Relaxed crystal structures

NaLiCdO2 (C2/m), relaxed in r2SCAN:
{"group": "C2/m", "cell": {"a": 11.481, "b": 3.327, "c": 8.328, "beta": 133.26}, "sites": [["Na", "4i", 0.1375, 0, 0.1699], ["Li", "4i", 0.363, 0, 0.5868], ["Cd", "4i", 0.1184, 0, 0.7635], ["O", "4i", 0.1739, 0, 0.5597], ["O", "4i", 0.4214, 0, 0.1006]]}

NaLiCdO2 (P3m1), relaxed in r2SCAN:
{"group": "P3m1", "cell": {"a": 3.361, "c": 6.306}, "sites": [["Cd", "1a", 0, 0, 0], ["O", "1b", "1/3", "2/3", 0.1906], ["O", "1c", "2/3", "1/3", 0.7484], ["Na", "1c", "2/3", "1/3", 0.3745], ["Li", "1b", "1/3", "2/3", 0.7064]]}

KNaCdO2 (C2/m), relaxed in r2SCAN:
{"group": "C2/m", "cell": {"a": 12.654, "b": 3.725, "c": 9.016, "beta": 126.9}, "sites": [["K", "4i", 0.1783, 0, 0.122], ["Na", "4i", 0.3526, 0, 0.5859], ["Cd", "4i", 0.0606, 0, 0.6969], ["O", "4i", 0.1636, 0, 0.5701], ["O", "4i", 0.4236, 0, 0.1599]]}

NaLiZnO2 (C2/m), relaxed in r2SCAN:
{"group": "C2/m", "cell": {"a": 10.831, "b": 3.217, "c": 7.817, "beta": 126.09}, "sites": [["Na", "4i", 0.1647, 0, 0.1291], ["Li", "4i", 0.3473, 0, 0.571], ["Zn", "4i", 0.0618, 0, 0.7043], ["O", "4i", 0.1719, 0, 0.5783], ["O", "4i", 0.4421, 0, 0.1587]]}
